Relaxed crystal structures

Ba4BiO6 (R-3c), relaxed in r2SCAN:
{"group": "R-3c", "cell": {"a": 10.601, "c": 12.973}, "sites": [["Ba", "6a", 0, 0, 0.25], ["Ba", "18e", 0.3596, 0, 0.25], ["Bi", "6b", 0, 0, 0], ["O", "36f", 0.027, 0.1875, 0.3973]]}

Ba5V5O14 (P-3m1), relaxed in r2SCAN:
{"group": "P-3m1", "cell": {"a": 5.78, "c": 12.008}, "sites": [["Ba", "1a", 0, 0, 0], ["Ba", "2d", "1/3", "2/3", 0.2376], ["Ba", "2d", "1/3", "2/3", 0.5707], ["V", "1b", 0, 0, 0.5], ["V", "2c", 0, 0, 0.29], ["V", "2d", "1/3", "2/3", 0.8669], ["O", "2d", "1/3", "2/3", 0.0076], ["O", "6i", 0.1528, 0.8472, 0.3969], ["O", "6i", 0.1695, 0.8305, 0.8133]]}

Ba3Ru2O9 (R-3c), relaxed in r2SCAN:
{"group": "R-3c", "cell": {"a": 10.014, "c": 13.901}, "sites": [["Ba", "18e", 0.3329, 0, 0.25], ["Ru", "12c", 0, 0, 0.1476], ["O", "18e", 0.8529, 0, 0.25], ["O", "36f", 0.0002, 0.1613, 0.4126]]}

Ba3Ru2O9 (R-3m), relaxed in r2SCAN:
{"group": "R-3m", "cell": {"a": 5.69, "c": 20.626}, "sites": [["Ba", "3a", 0, 0, 0], ["Ba", "6c", 0, 0, 0.2154], ["Ru", "6c", 0, 0, 0.393], ["O", "9e", 0.5, 0, 0], ["O", "18h", 0.1756, 0.8244, 0.1058]]}

BaMn2O3 (Immm), relaxed in r2SCAN:
{"group": "Immm", "cell": {"a": 3.535, "b": 4.365, "c": 10.866}, "sites": [["Ba", "2a", 0, 0, 0], ["Mn", "4i", 0, 0, 0.3123], ["O", "2c", 0.5, 0.5, 0], ["O", "4j", 0.5, 0, 0.206]]}

Ba6IrO2 (C2/c), relaxed in r2SCAN:
{"group": "C2/c", "cell": {"a": 16.05, "b": 13.275, "c": 7.927, "beta": 109.12}, "sites": [["Ba", "8f", 0.1002, 0.0654, 0.4779], ["Ba", "8f", 0.1128, 0.4313, 0.6312], ["Ba", "8f", 0.1168, 0.2546, 0.118], ["Ir", "4e", 0, 0.4116, 0.25], ["O", "8f", 0.0668, 0.0843, 0.1356]]}

Ba6IrO2 (C2/m), relaxed in r2SCAN:
{"group": "C2/m", "cell": {"a": 7.35, "b": 12.403, "c": 7.761, "beta": 109.13}, "sites": [["Ir", "2a", 0, 0, 0], ["O", "4g", 0, 0.3376, 0], ["Ba", "4i", 0.71, 0, 0.2142], ["Ba", "8j", 0.2433, 0.1793, 0.2032]]}
